Relaxed point defects in NaYW2O8 (C2/m)

Each is one defect in a periodic cell, named by the atoms that it adds and removes. Nearby atoms may have rearranged, and its site needn't be the most stable one. Unless it was free, the lattice is the bulk crystal's, which may come from another functional.

One Na vacancy (Na15O128W32Y16, charge -1), relaxed in r2SCAN:
191
Lattice="8.6812 0 -11.5384 -9.9065 -10.6551 -0.0181 -9.9065 10.6551 -0.0181" pbc="T T T"
Y -6.178 -3.239 -11.559
Y -6.178 3.238 -11.559
Y -1.229 -8.622 -11.528
Y -1.229 8.622 -11.529
W -3.426 -5.329 -11.378
W -8.35 -0.001 -11.405
W 1.534 -0.001 -11.368
W -3.426 5.328 -11.379
O 0.099 -6.702 -11.032
O 0.107 -3.95 -11.029
O -4.833 -1.376 -11.03
O 5.056 -1.385 -11.035
O -4.833 1.376 -11.03
O 5.057 1.385 -11.036
O 0.107 3.95 -11.029
O 0.099 6.702 -11.033
O 2.563 -5.333 -10.791
O -2.372 0 -10.798
O 7.508 0 -10.835
O 2.563 5.332 -10.791
O -9.459 -1.349 -10.174
O -9.46 1.347 -10.175
O -4.572 -6.637 -10.112
O -4.555 -3.986 -10.115
O 0.405 -1.329 -10.105
O 0.406 1.328 -10.105
O -4.555 3.985 -10.115
O -4.572 6.636 -10.112
O -2.29 -8.12 -9.567
O -2.5 -5.313 -9.615
O -7.432 -0.001 -9.65
O 2.471 0 -9.605
O -2.5 5.314 -9.615
O -2.291 8.12 -9.569
O -7.22 -2.838 -9.534
O 2.685 -2.85 -9.521
O -2.265 -2.475 -9.529
O -2.265 2.475 -9.528
O -7.221 2.836 -9.535
O 2.685 2.85 -9.522
W -3.401 -7.092 -8.673
Na -6.386 -5.313 -8.663
Na -0.404 -5.336 -8.689
W -3.39 -3.551 -8.677
W -8.365 -1.765 -8.694
W 1.57 -1.77 -8.664
Na -5.362 -0.001 -8.704
Na -1.424 0 -8.653
Na 4.631 -0.007 -8.686
W -8.366 1.763 -8.694
W 1.571 1.77 -8.665
W -3.389 3.551 -8.677
Na -6.386 5.313 -8.663
Na -0.404 5.334 -8.689
W -3.401 7.092 -8.674
O -4.516 -8.178 -7.821
O -9.465 -2.859 -7.837
O 0.447 -2.845 -7.811
O -4.507 -2.477 -7.818
O -9.209 0 -7.765
O -4.506 2.477 -7.818
O 0.447 2.843 -7.811
O -9.467 2.857 -7.837
O -4.517 8.18 -7.824
O -4.292 -5.317 -7.731
O 0.669 -0.001 -7.727
O -4.291 5.317 -7.731
O -7.17 -1.338 -7.255
O -7.17 1.337 -7.255
O -2.233 -6.652 -7.232
O -2.225 -3.996 -7.235
O 2.728 -1.329 -7.221
O 2.727 1.328 -7.22
O -2.225 3.996 -7.235
O -2.233 6.653 -7.233
O -9.35 -5.336 -6.556
O -4.39 0 -6.564
O -9.35 5.335 -6.557
O -14.316 -0.001 -6.543
O -6.891 -6.711 -6.315
O -6.892 -3.958 -6.316
O -11.85 -1.404 -6.255
O -1.933 -1.377 -6.318
O -11.851 1.404 -6.255
O -1.932 1.376 -6.318
O -6.892 3.956 -6.315
O -6.89 6.709 -6.316
W -3.359 -5.326 -5.97
W -8.308 0 -6.008
W 1.594 -0.001 -5.96
W -3.359 5.326 -5.971
Y -5.548 -8.587 -5.789
Y -0.61 -3.252 -5.784
Y -10.514 -3.236 -5.807
Y -5.574 -2.071 -5.801
Y -5.574 2.07 -5.802
Y -10.515 3.235 -5.807
Y -0.61 3.251 -5.784
Y -5.548 8.585 -5.79
W -7.767 -5.334 -5.606
W -12.714 0 -5.618
W -2.812 0 -5.61
W -7.767 5.333 -5.606
O -4.235 -6.703 -5.258
O -4.235 -3.949 -5.265
O -9.175 -1.379 -5.283
O 0.716 -1.377 -5.254
O -9.175 1.378 -5.283
O 0.717 1.377 -5.254
O -4.236 3.949 -5.265
O -4.234 6.703 -5.259
O -6.717 0 -5.052
O -1.774 -5.327 -5.024
O 3.172 -0.001 -5.006
O -1.774 5.327 -5.024
O -3.945 -1.329 -4.353
O -3.945 1.328 -4.353
O -8.901 -6.661 -4.343
O -8.897 -4 -4.346
O -13.859 -1.329 -4.333
O -13.859 1.328 -4.333
O -8.897 3.999 -4.346
O -8.901 6.66 -4.343
O -6.62 -8.179 -3.76
O -6.838 -5.331 -3.844
O -11.561 -2.852 -3.759
O -1.664 -2.848 -3.763
O -6.613 -2.484 -3.763
O -11.796 0 -3.833
O -1.884 0 -3.849
O -6.612 2.483 -3.763
O -1.664 2.848 -3.764
O -11.562 2.852 -3.758
O -6.838 5.33 -3.845
O -6.62 8.178 -3.761
W -7.738 -7.106 -2.9
Na -10.726 -5.327 -2.892
Na -4.742 -5.336 -2.919
W -7.731 -3.559 -2.906
W -12.681 -1.771 -2.91
W -2.786 -1.773 -2.907
Na -15.668 0 -2.899
Na -9.687 -0.001 -2.942
Na -5.777 0 -2.9
Na 0.211 -0.001 -2.911
W -12.682 1.771 -2.91
W -2.786 1.773 -2.907
W -7.732 3.558 -2.906
Na -10.726 5.327 -2.892
Na -4.742 5.334 -2.92
W -7.738 7.104 -2.9
O -3.906 -2.851 -2.052
O -3.906 2.85 -2.053
O -8.858 -8.174 -2.041
O -8.631 -5.329 -1.966
O -13.8 -2.845 -2.048
O -8.85 -2.482 -2.05
O -13.576 -0.001 -1.957
O -3.684 0 -1.98
O -8.85 2.48 -2.05
O -13.801 2.843 -2.048
O -8.631 5.327 -1.966
O -8.858 8.173 -2.042
O -6.572 -6.659 -1.462
O -6.568 -3.999 -1.466
O -11.512 -1.33 -1.467
O -1.623 -1.333 -1.476
O -11.513 1.329 -1.467
O -1.623 1.333 -1.476
O -6.568 3.998 -1.467
O -6.571 6.658 -1.463
O -13.693 -5.325 -0.789
O -18.626 -0.002 -0.812
O -8.73 -0.001 -0.78
O -13.694 5.324 -0.789
O -16.152 -1.374 -0.589
O -16.152 1.372 -0.589
O -11.238 -6.707 -0.547
O -11.228 -3.952 -0.547
O -6.276 -1.378 -0.542
O -6.275 1.377 -0.542
O -11.228 3.951 -0.547
O -11.237 6.706 -0.548
W -7.703 -5.331 -0.201
W -12.642 0 -0.205
W -2.755 0 -0.207
W -7.703 5.33 -0.201
Y -4.944 -3.256 -0.014
Y -9.9 -2.079 -0.02
Y -9.9 2.078 -0.02
Y -4.945 3.255 -0.014
